Relaxed crystal structures

WAlCN (Pnnm), relaxed in r2SCAN:
{"group": "Pnnm", "cell": {"a": 5.023, "b": 10.296, "c": 2.903}, "sites": [["Al", "2a", 0, 0, 0], ["Al", "2c", 0, 0.5, 0], ["W", "4g", 0.3339, 0.7501, 0], ["N", "4g", 0.3371, 0.3832, 0], ["C", "4g", 0.3286, 0.1187, 0]]}

AlW3N5 (Pmn21), relaxed in r2SCAN:
{"group": "Pmn2_1", "cell": {"a": 2.874, "b": 12.95, "c": 4.956}, "sites": [["Al", "2a", 0, 0.1894, 0], ["W", "2a", 0, 0.0092, 0.6403], ["W", "2a", 0, 0.3837, 0.3675], ["W", "2a", 0, 0.604, 0.3618], ["N", "2a", 0, 0.0903, 0.2902], ["N", "2a", 0, 0.8953, 0.3336], ["N", "2a", 0, 0.2984, 0.7128], ["N", "2a", 0, 0.7104, 0.6785], ["N", "2a", 0, 0.5037, 0.6998]]}

CuAlW2N4 (Pnnm), relaxed in r2SCAN:
{"group": "Pnnm", "cell": {"a": 5.053, "b": 10.368, "c": 2.875}, "sites": [["Cu", "2a", 0, 0, 0], ["Al", "2c", 0, 0.5, 0], ["W", "4g", 0.3609, 0.7399, 0], ["N", "4g", 0.283, 0.3684, 0], ["N", "4g", 0.3343, 0.1167, 0]]}

MgAlNbWN4 (Pmma), relaxed in r2SCAN:
{"group": "Pmma", "cell": {"a": 10.319, "b": 2.917, "c": 5.077}, "sites": [["Mg", "2a", 0, 0, 0], ["Al", "2d", 0, 0.5, 0.5], ["W", "2e", 0.25, 0, 0.6643], ["Nb", "2f", 0.25, 0.5, 0.1632], ["N", "4i", 0.1154, 0, 0.3467], ["N", "4j", 0.1211, 0.5, 0.816]]}

MgAlNbWN4 (Pbcm), relaxed in r2SCAN:
{"group": "Pbcm", "cell": {"a": 5.852, "b": 5.056, "c": 10.322}, "sites": [["Mg", "4c", 0.1246, 0.25, 0], ["Al", "4c", 0.6256, 0.25, 0], ["W", "4d", 0.1235, 0.918, 0.25], ["Nb", "4d", 0.6262, 0.912, 0.25], ["N", "8e", 0.1301, 0.5933, 0.1218], ["N", "8e", 0.6203, 0.5694, 0.1148]]}

MgAlNbWN4 (P3m1), relaxed in r2SCAN:
{"group": "P3m1", "cell": {"a": 2.96, "c": 10.787}, "sites": [["Mg", "1c", "2/3", "1/3", 0], ["N", "1a", 0, 0, 0.1128], ["Nb", "1b", "1/3", "2/3", 0.2363], ["N", "1a", 0, 0, 0.3774], ["W", "1b", "1/3", "2/3", 0.5012], ["N", "1a", 0, 0, 0.6145], ["Al", "1a", 0, 0, 0.7856], ["N", "1b", "1/3", "2/3", 0.8564]]}
